Relaxed structures: amorphous C79Si12B9 at 3.038 g/cm³

A learned potential made each cell by melting and quenching, and DFT then relaxed it at 0 K.

A cell of the glass, at a fixed density (B8C77Si12), relaxed in r2SCAN+rVV10:
97
Lattice="9.0328 0 0 0 9.0328 0 0 0 9.0328" pbc="T T T"
C 0.128 1.127 0.029
B 7.804 0.412 0.08
Si 4.386 3.559 0.145
C 1.352 5.196 0.193
C 4.559 8.072 0.552
C 6.29 5.421 0.942
C 4.77 5.287 1.028
C 5.616 1.304 1.094
C 5.954 7.975 1.052
C 7.317 3.224 1.165
C 6.788 6.87 1.18
C 2.433 0.164 1.338
C 6.639 0.246 1.313
B 0.498 2.025 1.32
C 5.93 2.717 1.303
Si 1.736 3.714 1.507
C 3.434 3.074 1.674
C 8.241 7.15 1.68
B 3.485 8.165 1.663
Si 3.878 1.324 1.927
C 6.898 4.481 1.949
B 1.507 1.04 2.211
C 8.347 2.593 2.182
C 7.464 0.297 2.498
B 4.245 5.193 2.479
C 8.479 8.391 2.483
C 8.111 4.925 2.645
C 8.779 6.087 2.557
C 5.806 3.392 2.681
C 4.21 3.702 2.885
C 3.326 7.588 3.1
C 0.722 8.621 3.096
C 7.66 1.588 3.175
C 8.717 3.726 3.239
C 1.206 3.921 3.336
C 1.015 6.3 3.272
C 1.717 7.566 3.481
C 3.877 6.258 3.576
C 1.994 1.47 3.652
C 6.619 2.615 3.819
C 1.642 5.256 3.824
C 3.473 1.03 3.881
C 1.957 2.894 4.121
C 0.766 0.557 4.226
C 3.532 3.319 4.229
C 3.629 8.617 4.232
C 8.461 1.19 4.414
C 5.173 6.139 4.414
C 7.828 3.436 4.495
C 2.879 5.63 4.61
C 6.008 7.317 4.594
C 5.107 8.507 4.796
C 4.121 2.083 4.854
C 5.982 0.591 5.039
C 5.663 2.012 4.993
C 7.296 7.682 5.008
C 2.266 7.971 4.953
C 7.385 0.151 5.219
C 3.654 4.478 5.186
C 5.053 5.025 5.212
C 8.673 2.394 5.33
B 7.52 4.636 5.426
C 1.12 2.836 5.451
C 1.245 8.918 5.525
C 8.368 7.062 5.724
C 2.697 6.754 5.752
C 8.591 5.688 5.879
C 6.08 4.491 6.123
C 1.482 4.021 6.226
B 6.147 2.925 6.324
B 3.568 2.276 6.437
C 0.839 5.261 6.409
C 0.161 8.201 6.404
Si 1.839 1.399 6.503
C 3.021 3.874 6.503
Si 4.306 7.531 6.461
C 8.001 0.275 6.619
C 8.329 1.833 6.789
C 1.772 6.339 6.994
C 5.984 5.134 7.448
C 7.17 2.55 7.5
C 5.356 6.467 7.521
C 0.947 7.556 7.612
C 0.476 1.878 7.721
C 4.376 1.952 7.763
C 7.146 8.941 7.8
C 3.258 4.395 7.855
Si 3.809 0.193 8.029
Si 6.934 7.163 8.139
Si 5.973 1.366 8.245
C 2.486 5.622 8.205
Si 0.489 3.609 8.497
C 6.716 4.788 8.568
C 7.612 3.603 8.656
Si 1.6 9.024 8.719
Si 4.07 6.431 8.896
Si 0.056 6.603 8.993

A cell of the glass, at a fixed density (B10C80Si12), relaxed in r2SCAN+rVV10:
102
Lattice="9.1597 0 0 0 9.1597 0 0 0 9.1597" pbc="T T T"
C 4.239 3.278 0.051
C 7.597 6.631 0.085
C 1.808 1.373 0.164
C 2.691 0.226 0.327
C 5.767 8.818 0.284
Si 8.176 1.506 0.517
C 3.394 5.777 0.49
C 5.107 1.025 0.591
C 4.475 6.772 0.791
C 7.033 3.916 0.868
Si 1.873 7.885 0.965
C 0.834 1.857 1.116
C 7.965 8.909 1.101
C 1.149 3.323 1.254
B 3.803 0.593 1.351
C 3.824 3.12 1.355
C 7.217 6.279 1.377
C 7.088 2.589 1.585
C 6.579 8.623 1.633
C 5.815 1.746 1.769
C 7.175 4.947 1.77
C 2.688 5.257 1.817
C 2.575 3.701 1.868
Si 0.745 5.822 2.026
C 5.066 6.791 2.141
C 6.532 7.209 2.249
Si 0.174 8.651 2.201
C 4.629 2.503 2.256
C 0.967 1.208 2.462
C 6.039 0.49 2.613
C 2.035 7.785 2.927
B 4.521 0.067 2.952
C 7.594 3.02 3.019
Si 0.174 3.632 2.969
Si 2.493 0.4 3.146
C 6.953 4.419 3.159
C 3.305 5.622 3.166
C 4.815 5.677 3.158
C 4.435 7.696 3.224
C 2.664 3.252 3.35
C 5.566 4.52 3.498
B 0.567 7.198 3.506
C 4.096 2.576 3.618
C 3.102 7.092 3.63
B 1.473 2.177 3.657
C 6.767 6.933 3.846
C 6.829 0.579 3.901
C 2.681 4.597 4.077
C 4.042 1.149 4.187
B 7.538 1.949 4.195
C 5.286 6.893 4.216
B 7.343 5.501 4.349
Si 7.935 8.262 4.387
C 4.886 3.64 4.457
Si 0.841 5.389 4.465
C 1.752 1.194 5.007
C 3.045 7.388 5.148
Si 5.472 0.477 5.247
C 3.676 4.42 5.153
C 3.175 1.131 5.423
C 8.184 2.07 5.546
Si 0.691 2.616 5.532
C 5.729 3.185 5.548
C 4.568 6.97 5.539
B 2.453 8.877 5.695
C 7.297 5.166 5.878
C 3.967 5.609 6.073
C 7.964 8.617 6.182
C 5.324 2.016 6.302
C 6.523 4.042 6.324
C 1.333 5.475 6.299
C 2.622 6.351 6.26
C 3.768 2.087 6.435
C 3.299 3.612 6.372
C 5.126 8.008 6.495
B 7.931 0.996 6.573
C 1.736 3.897 6.636
B 6.601 8.231 6.923
C 7.977 5.749 6.962
C 0.227 6.21 7.111
C 4.075 4.669 7.2
C 2.022 8.563 7.211
Si 0.151 8.087 7.393
C 2.775 7.218 7.528
C 6.589 3.493 7.615
C 6.004 2.142 7.688
C 3.49 1.556 7.782
C 4.116 8.028 7.761
C 3.168 0.095 8.026
C 7.253 1.178 8.011
C 1.538 3.349 8.008
C 2.19 2.112 8.278
C 7.463 5.581 8.291
C 6.798 8.872 8.325
C 4.773 1.997 8.645
C 7.012 4.271 8.662
B 3.978 4.619 8.683
C 2.347 6.585 8.846
Si 0.717 5.729 8.872
C 7.985 8.09 8.942
C 0.913 3.943 9.066
C 4.801 7.745 9.073

A cell of the glass, at a fixed density (B8C77Si12), relaxed in r2SCAN+rVV10:
97
Lattice="9.0328 0 0 0 9.0328 0 0 0 9.0328" pbc="T T T"
C 1.714 0.806 0.009
C 6.926 6.304 0.019
C 1.763 3.793 0.143
C 0.416 6.489 0.134
C 4.73 1.835 0.339
C 8.264 8.827 0.358
C 8.238 4.233 0.517
B 3.375 7.611 0.587
B 6.987 3.455 0.989
Si 4.836 4.861 1.13
C 8.721 7.462 1.123
C 2.339 2.925 1.211
Si 1.304 5.256 1.222
C 2.095 1.378 1.283
C 7.428 0.609 1.376
C 4.104 6.542 1.484
C 7.333 6.64 1.525
Si 3.663 0.489 1.707
C 7.203 1.997 1.69
C 3.69 3.453 1.738
C 4.584 2.164 1.78
C 8.759 4.542 1.923
C 2.694 6.165 2.131
C 6.318 4.379 2.161
C 2.048 7.576 2.239
C 0.548 7.677 2.349
C 6.608 8.918 2.346
B 1.506 2.268 2.42
C 7.565 5.336 2.429
C 6.471 7.477 2.493
C 5.959 2.04 2.616
Si 8.713 2.803 2.574
C 4.925 7.095 2.671
C 3.357 4.005 3.125
C 4.118 8.413 3.152
C 5.947 0.702 3.261
C 5.898 3.325 3.36
C 3.153 5.524 3.444
C 2.691 8.172 3.408
C 8.978 7.703 3.568
C 2.378 2.877 3.698
C 4.575 6.102 3.739
C 4.46 3.399 3.917
C 7.72 5.713 3.941
B 7.454 7.345 3.87
C 3.614 2.169 4.059
C 4.891 0.092 4.237
C 8.206 2.915 4.412
C 6.883 3.557 4.432
C 0.043 5.245 4.538
C 2.033 8.432 4.579
C 0.299 3.924 4.683
C 2.486 5.729 4.831
C 3.862 1.086 4.925
C 6.714 4.939 4.857
C 5.26 5.315 4.851
C 0.768 7.636 4.858
C 1.704 3.376 5.013
C 4.765 6.702 5.11
C 8.477 1.618 5.176
C 1.066 6.123 5.187
C 4.346 4.079 5.278
C 5.437 8.078 5.344
C 6.984 8.099 5.275
C 2.5 0.466 5.49
C 8.036 0.234 5.593
C 2.766 4.418 5.553
B 3.368 6.737 5.671
Si 1.168 1.783 5.855
Si 4.911 2.429 6.134
C 9.015 8.163 6.082
C 7.679 7.372 6.445
Si 7.384 5.5 6.484
C 7.874 1.35 6.602
C 4.805 8.301 6.707
C 2.435 4.879 6.922
C 1.123 5.737 6.853
C 3.39 7.725 6.911
C 2.414 8.906 6.908
B 6.409 1.477 7.071
C 8.883 4.937 7.333
C 0.951 8.329 7.302
C 0.069 1.611 7.515
C 5.449 0.009 7.709
Si 5.577 5.244 7.944
B 3.548 5.539 7.911
C 1.306 6.932 7.922
Si 3.604 2.464 7.999
C 2.767 0.741 8.071
C 2.769 4.091 8.123
Si 7.003 7.966 8.138
C 2.884 6.989 8.23
Si 0.196 3.34 8.294
C 0.421 0.353 8.424
Si 6.027 2.812 8.487
C 8.324 5.538 8.707
B 4.312 0.403 8.769

A cell of the glass, at a fixed density (B10C81Si12), relaxed in r2SCAN+rVV10:
103
Lattice="9.1857 0 0 0 9.1857 0 0 0 9.1857" pbc="T T T"
C 6.991 1.967 0.144
C 1.134 2.559 0.241
C 2.061 5.116 0.204
C 4.77 7.923 0.158
C 2.357 3.489 0.313
C 7.35 7.532 0.28
C 8.79 4.58 0.497
C 5.326 0.097 0.617
C 3.464 5.645 0.749
C 6.683 2.912 1.194
C 0.888 5.038 1.153
B 3.622 7.241 1.219
B 0.052 0.585 1.28
B 4.129 0.781 1.288
C 2.185 8.079 1.304
C 7.469 8.3 1.368
C 2.688 0.259 1.606
C 7.798 3.918 1.61
C 0.747 1.887 1.688
C 5.395 3.024 1.707
C 6.275 8.985 1.709
C 2.636 3.696 1.852
C 3.606 4.812 2.022
C 4.402 2.016 2.066
C 2.074 1.392 2.156
C 1.338 4.318 2.235
C 5.937 5.319 2.234
C 8.698 8.647 2.169
C 4.974 4.286 2.292
B 0.949 7.779 2.268
C 7.276 5.019 2.441
C 3.03 2.483 2.589
C 5.684 6.571 2.637
C 4.427 7.218 2.687
Si 8.822 2.842 2.804
C 5.996 0.059 2.972
B 4.981 1.111 3.339
C 7.836 5.987 3.253
C 0.659 4.291 3.514
B 0.123 5.776 3.502
Si 2.914 6.086 3.461
C 1.22 6.913 3.549
C 6.756 6.963 3.588
C 8.222 9.072 3.563
C 6.86 8.49 3.908
C 8.181 1.443 4.014
C 3.68 0.541 4.081
C 3.105 2.844 4.147
Si 4.888 3.599 4.101
C 4.297 7.338 4.114
C 0.131 8.871 4.546
C 5.641 2.027 4.616
B 5.586 6.482 4.67
C 0.191 1.032 4.823
C 3.768 8.482 4.818
Si 1.799 3.898 4.91
C 0.855 7.639 4.907
C 3.261 1.597 5.029
C 7.086 1.809 5.088
C 5.249 5.002 5.151
C 6.39 8.757 5.315
Si 3.462 5.331 5.576
C 4.664 1.476 5.663
C 4.908 9.084 5.67
C 0.924 1.735 5.765
Si 7.912 3.286 5.845
Si 2.261 8.407 5.898
C 2.176 1.107 6.053
C 0.585 3.082 6.125
Si 6.8 5.229 6.091
Si 8.946 6.523 6.089
C 7.03 0.669 6.154
Si 6.449 7.464 6.616
B 8.243 0.134 7.001
C 4.859 1.873 7.142
C 5.091 8.639 7.105
C 8.203 7.771 7.277
C 5.875 0.723 7.45
B 0.529 3.882 7.418
C 5.426 3.191 7.507
C 0.455 5.419 7.459
Si 3.406 6.306 7.547
C 2.431 0.973 7.632
B 6.917 3.555 7.622
C 2.608 8.626 7.738
C 8.939 1.164 7.93
C 3.563 1.831 7.949
C 4.014 8.052 7.972
C 7.032 5.062 8.071
C 1.709 5.955 8.198
C 4.508 3.86 8.285
C 1.199 1.371 8.445
C 8.087 2.389 8.402
C 8.407 5.584 8.506
C 3.414 3.015 8.607
C 4.499 5.239 8.716
C 5.881 5.794 8.668
C 8.478 7.082 8.685
C 0.011 3.347 8.831
Si 1.18 7.788 8.85
C 6.182 0.922 8.878
C 0.394 0.305 9.028
C 6.012 7.083 9.096

A cell of the glass, at a fixed density (B8C77Si12), relaxed in r2SCAN+rVV10:
97
Lattice="9.0328 0 0 0 9.0328 0 0 0 9.0328" pbc="T T T"
C 0.423 7.029 0.039
C 4.082 4.886 0.625
Si 0.274 1.909 0.724
C 3.979 6.488 0.795
C 2.496 4.873 0.898
C 6.088 7.307 0.87
C 2.48 6.383 1.096
C 5.538 0.978 1.21
Si 6.73 3.823 1.236
C 8.144 4.915 1.243
C 8.449 8.411 1.331
C 5.055 6.873 1.63
C 0.285 7.109 1.553
C 4.981 4.157 1.67
C 7.096 7.874 1.699
Si 2.48 2.249 1.9
B 8.781 3.546 1.871
Si 2.373 8.717 2.033
B 6.327 0.144 2.125
C 8.78 0.733 2.06
Si 4.721 2.214 2.159
C 2.321 4.111 2.195
C 1.639 7.035 2.173
C 8.506 6.009 2.263
C 7.67 1.404 2.819
C 7.484 2.865 2.755
C 0.942 4.039 2.825
C 7.459 6.891 2.815
C 4.774 4.858 2.99
C 5.042 6.432 2.995
C 0.924 0.507 3.068
C 3.316 4.599 3.35
C 0.299 5.293 3.363
C 3.573 8.448 3.411
C 6.974 0.49 3.641
C 1.672 1.764 3.637
C 1.472 6.425 3.554
C 6.365 6.283 3.713
C 0.96 3.023 3.885
C 4.011 7.111 3.902
B 7.69 8.072 3.944
C 4.807 1.703 3.972
C 2.826 5.923 3.997
C 5.9 4.773 4.135
C 7.078 3.674 4.15
C 0.482 8.684 4.225
C 3.784 0.486 4.36
C 0.908 7.398 4.522
C 6.107 1.219 4.647
C 8.421 4.564 4.579
Si 3.612 3.052 4.689
C 2.606 1.387 4.809
C 6.936 7.115 4.881
C 0.293 3.446 5.069
C 6.839 2.537 5.225
C 8.938 0.21 5.425
C 4.595 7.338 5.4
B 2.781 5.769 5.495
C 5.056 4.857 5.561
C 4.255 8.825 5.655
C 5.709 0.257 5.846
Si 8.006 5.917 5.768
C 0.553 7.032 5.92
C 6.055 7.734 5.879
Si 8.446 1.911 5.95
Si 1.783 4.075 6.011
C 4.271 6.01 6.081
C 2.349 0.912 6.186
C 4.658 3.584 6.22
C 1.702 6.179 6.45
C 8.921 8.3 6.44
B 5.912 2.644 6.55
C 3.263 0.04 6.7
C 5.989 1.114 7.064
Si 1.308 1.683 7.414
C 3.84 3.723 7.445
C 7.315 5.647 7.424
B 6.717 7.366 7.377
C 7.412 0.964 7.525
C 3.903 6.005 7.563
C 8.015 8.56 7.609
B 2.317 3.43 7.774
C 2.294 6.032 7.817
B 6.26 4.548 7.905
C 3.505 8.617 8.133
C 4.56 4.74 8.234
C 6.85 3.167 8.407
C 4.29 7.176 8.423
C 7.711 2.065 8.48
Si 5.168 0.388 8.602
C 1.73 4.7 8.571
Si 8.81 5.367 8.638
C 5.73 7.624 8.555
C 1.051 0.365 8.695
C 8.872 8.418 8.844
C 1.886 7.046 8.894
C 2.279 8.558 9.01

A cell of the glass, at a fixed density (B10C81Si12), relaxed in r2SCAN+rVV10:
103
Lattice="9.1857 0 0 0 9.1857 0 0 0 9.1857" pbc="T T T"
C 8.512 2.752 0.247
Si 5.193 3.012 0.24
C 3.352 5.688 0.348
C 8.7 6.808 0.328
C 8.043 5.354 0.475
B 2.171 7.557 0.709
C 1.87 6.052 0.817
C 3.396 3.096 0.851
C 4.494 6.659 0.967
C 5.797 5.892 1.117
Si 4.43 8.498 1.07
C 3.754 4.49 1.347
C 7.87 9.113 1.312
C 1.832 0.605 1.538
C 7.863 3.04 1.464
C 5.272 4.527 1.649
C 2.676 8.553 1.694
B 8.248 7.453 1.754
C 6.786 0.806 1.862
C 8.159 4.566 1.924
C 6.87 2.206 2.048
B 1.627 5.196 2.036
Si 2.444 2.228 2.232
C 6.732 6.547 2.223
C 5.634 0.048 2.35
Si 0.184 0.189 2.36
C 0.36 4.566 2.525
C 3.03 4.888 2.625
Si 3.852 6.546 2.8
B 6.537 7.963 2.824
B 5.884 2.879 3.001
C 7.14 5.289 3.01
C 5.816 4.427 3.121
C 0.166 7.477 3.101
C 2.8 7.965 3.059
C 4.628 0.702 3.192
B 0.845 2.708 3.271
C 4.688 2.064 3.457
B 1.631 7.131 3.606
C 0.019 1.432 3.721
B 3.397 9.16 3.765
C 3.41 2.667 3.928
C 0.654 4.12 3.919
C 3.362 4.18 3.974
C 7.252 8.295 4.16
C 8.457 7.305 4.325
C 4.892 4.823 4.359
C 7.814 5.613 4.409
C 4.571 6.32 4.424
C 7.957 1.74 4.465
C 2.045 4.646 4.719
C 7.155 0.562 4.826
C 8.68 4.319 4.852
C 2.117 6.19 4.875
C 2.673 0.545 4.968
C 7.732 3.04 4.99
Si 5.959 7.31 5.011
Si 0.81 0.361 5.164
C 2.968 2.02 5.288
C 3.497 6.635 5.515
C 6.831 5.781 5.586
C 9.071 7.908 5.648
C 6.041 0.754 5.662
C 5.818 4.621 5.66
C 5.563 2.112 5.902
C 1.705 2.577 5.922
C 6.565 3.264 5.899
Si 3.501 8.533 6.047
C 5.327 8.682 6.026
C 1.638 4.034 6.131
C 4.18 2.509 6.167
C 0.192 4.661 6.198
Si 0.901 6.422 6.171
C 0.735 1.754 6.336
C 3.959 3.714 6.813
C 5.003 4.772 6.945
C 7.573 6.033 6.886
B 8.357 7.445 6.925
C 4.132 6.124 6.99
C 2.654 4.237 7.319
C 8.328 4.722 7.304
B 8.886 1.646 7.418
C 7.162 3.616 7.456
Si 5.28 7.669 7.632
C 1.732 6.641 7.804
C 3.003 5.674 7.905
C 3.185 8.912 7.877
C 7.685 2.347 8.139
C 6.78 6.697 8.077
C 5.983 4.34 8.193
C 9.161 0.546 8.384
C 7.964 7.664 8.434
C 2.254 7.919 8.423
C 6.857 1.115 8.479
C 4.61 0.001 8.606
C 5.5 1.236 8.593
Si 2.143 3.033 8.69
C 9.093 4.837 8.666
Si 1.686 0.722 8.819
C 0.815 6.084 8.919
C 7.907 9.156 8.93
C 0.463 3.551 9.097
C 6.595 5.542 9.061
